Relaxed surfaces of MnPd3Ge2 (Pnma)

Miller indices refer to the conventional cell with roughly a = 7.0 Å, b = 3.2 Å, c = 16.6 Å. A slab's termination, or an adsorbate's site, needn't be the most stable one. Unless it was free, the lattice is the bulk crystal's, which may come from another functional.

A (114) slab with H added as an adsorbate (32 Ge, 1 H, 16 Mn and 48 Pd atoms, net moment 64.6 μB), relaxed in RPBE with the first 53 atoms held:
97
Lattice="7.7054 0 0 -2.3404 20.4173 0 0 0 22.918" pbc="T T F"
Ge 1.601 10.022 5.975
Ge 3.687 2.234 6.118
Ge -0.219 17.96 6.129
Ge 0.541 5.018 6.17
Mn 5.602 4.266 6.347
Pd 2.853 12.246 6.326
Pd 5.088 17.187 6.447
Pd 1.33 20.052 6.359
Pd 1.793 7.446 6.496
Mn 4.796 14.432 6.474
Pd -0.307 15.38 6.539
Mn 1.077 2.407 6.649
Pd 6.627 6.846 6.716
Pd -0.79 9.871 6.786
Ge 5.286 11.809 6.838
Ge 2.073 14.606 6.833
Ge 3.687 19.291 6.827
Pd -1.62 20.027 6.792
Pd 6.018 1.474 6.875
Mn 0.185 12.507 6.869
Pd 3.878 9.561 7.021
Pd 2.064 17.215 6.98
Pd 2.905 4.57 7.122
Ge 4.172 6.949 7.068
Ge 2.443 0.692 8.336
Ge 6.992 3.308 8.417
Ge 0.264 8.24 8.392
Ge -1.543 16.275 8.524
Pd 1.501 10.614 8.579
Mn 4.294 2.679 8.741
Pd 6.064 13.594 8.718
Pd 0.561 5.583 8.799
Pd 3.694 15.523 8.77
Pd 5.248 5.283 8.869
Mn 3.408 12.758 8.89
Pd 0.001 18.467 8.852
Mn 7.466 0.672 9.093
Pd 5.491 8.222 9.054
Pd 4.709 18.359 9.12
Pd 2.436 20.256 9.129
Mn -1.228 10.86 9.319
Pd 0.776 15.451 9.291
Pd 2.549 7.886 9.444
Pd 1.62 2.846 9.501
Ge 3.846 10.137 9.533
Ge 0.704 12.842 9.529
Ge 2.309 17.642 9.541
Ge 2.857 5.185 9.696
Ge 6.532 6.521 10.722
Ge 5.542 1.569 10.885
Pd 0.064 8.86 10.917
Ge 4.74 14.481 10.877
Ge -1.361 19.281 10.889
Pd 6.84 3.82 10.975
Mn 2.912 0.854 11.096
Pd -1.403 16.692 11.193
Mn 1.924 11.04 11.32
Pd 4.606 11.879 11.288
Pd 2.327 13.783 11.324
Pd 3.9 3.488 11.366
Pd 4.138 6.429 11.547
Mn 3.657 19.371 11.523
Pd 1.122 6.124 11.618
Pd -0.657 13.68 11.57
Pd 3.383 16.61 11.636
Mn 5.088 9.034 11.677
Pd 1.011 18.547 11.688
Pd 0.193 1.094 11.836
Ge 0.918 15.875 11.885
Ge 1.419 3.47 12.029
Ge 2.389 8.4 12.001
Ge -0.756 11.026 12.064
Pd 6.483 7.137 13.293
Pd 5.527 2.149 13.394
Ge 5.212 4.757 13.352
Pd 3.348 10.229 13.543
Pd 4.988 14.912 13.454
Mn -0.804 19.629 13.543
Pd 2.499 1.846 13.626
Pd 0.961 12.101 13.625
Ge 3.355 12.845 13.595
Ge 5.035 17.517 13.593
Ge 1.789 20.324 13.583
Pd 2.758 4.866 13.706
Mn 0.59 9.31 13.776
Pd -0.111 4.276 13.922
Mn 2.341 17.743 13.926
Pd 5.687 12.023 14.048
Pd -0.307 16.727 13.977
Mn 3.782 7.439 14.069
Pd 1.947 14.934 14.055
Pd 4.24 19.886 14.075
Ge 1.14 6.699 14.247
Ge 5.683 9.446 14.305
Ge -0.486 14.077 14.28
Ge 0.107 1.707 14.434
H 1.292 16.472 14.888

A (114) slab (32 Ge, 16 Mn and 48 Pd atoms, net moment 64.8 μB), relaxed in RPBE with the first 53 atoms held:
96
Lattice="7.7054 0 0 -2.3404 20.4173 0 0 0 22.918" pbc="T T F"
Ge 1.601 10.022 5.975
Ge 3.687 2.234 6.118
Ge -0.219 17.96 6.129
Ge 0.541 5.018 6.17
Mn 5.602 4.266 6.347
Pd 2.853 12.246 6.326
Pd 5.088 17.187 6.447
Pd 1.33 20.052 6.359
Pd 1.793 7.446 6.496
Mn 4.796 14.432 6.474
Pd -0.307 15.38 6.539
Mn 1.077 2.407 6.649
Pd 6.627 6.846 6.716
Pd -0.79 9.871 6.786
Ge 5.286 11.809 6.838
Ge 2.073 14.606 6.833
Ge 3.687 19.291 6.827
Pd -1.62 20.027 6.792
Pd 6.018 1.474 6.875
Mn 0.185 12.507 6.869
Pd 3.878 9.561 7.021
Pd 2.064 17.215 6.98
Pd 2.905 4.57 7.122
Ge 4.172 6.949 7.068
Ge 2.443 0.692 8.336
Ge 6.992 3.308 8.417
Ge 0.264 8.24 8.392
Ge -1.543 16.275 8.524
Pd 1.501 10.614 8.579
Mn 4.294 2.679 8.741
Pd 6.064 13.594 8.718
Pd 0.561 5.583 8.799
Pd 3.694 15.523 8.77
Pd 5.248 5.283 8.869
Mn 3.408 12.758 8.89
Pd 0.001 18.467 8.852
Mn 7.466 0.672 9.093
Pd 5.491 8.222 9.054
Pd 4.709 18.359 9.12
Pd 2.436 20.256 9.129
Mn -1.228 10.86 9.319
Pd 0.776 15.451 9.291
Pd 2.549 7.886 9.444
Pd 1.62 2.846 9.501
Ge 3.846 10.137 9.533
Ge 0.704 12.842 9.529
Ge 2.309 17.642 9.541
Ge 2.857 5.185 9.696
Ge 6.532 6.521 10.722
Ge 5.542 1.569 10.885
Pd 0.064 8.86 10.917
Ge 4.74 14.481 10.877
Ge -1.361 19.281 10.889
Pd 6.838 3.821 10.973
Mn 2.911 0.848 11.099
Pd -1.437 16.676 11.129
Mn 1.924 11.035 11.325
Pd 4.614 11.869 11.287
Pd 2.339 13.765 11.298
Pd 3.897 3.484 11.365
Pd 4.14 6.424 11.549
Mn 3.643 19.365 11.529
Pd 1.122 6.121 11.618
Pd -0.658 13.659 11.567
Pd 3.352 16.601 11.65
Mn 5.093 9.027 11.676
Pd 0.985 18.53 11.699
Pd 0.184 1.093 11.838
Ge 0.884 15.849 11.892
Ge 1.419 3.468 12.027
Ge 2.395 8.398 12.002
Ge -0.76 11.016 12.082
Ge 5.216 4.759 13.35
Pd 6.486 7.138 13.294
Pd 5.509 2.146 13.397
Pd 4.986 14.908 13.438
Pd 3.371 10.235 13.541
Mn -0.844 19.615 13.546
Pd 2.471 1.836 13.633
Pd 0.963 12.1 13.628
Ge 3.363 12.836 13.591
Ge 4.971 17.517 13.59
Ge 1.76 20.314 13.583
Pd 2.762 4.862 13.706
Mn 0.607 9.304 13.771
Pd -0.11 4.262 13.92
Pd -0.353 16.745 13.875
Mn 2.25 17.695 13.944
Pd 1.961 14.94 13.97
Mn 3.791 7.445 14.07
Pd 5.72 12.075 14.059
Pd 4.194 19.881 14.094
Ge 1.145 6.694 14.247
Ge 5.704 9.475 14.295
Ge -0.438 14.164 14.294
Ge 0.081 1.686 14.443
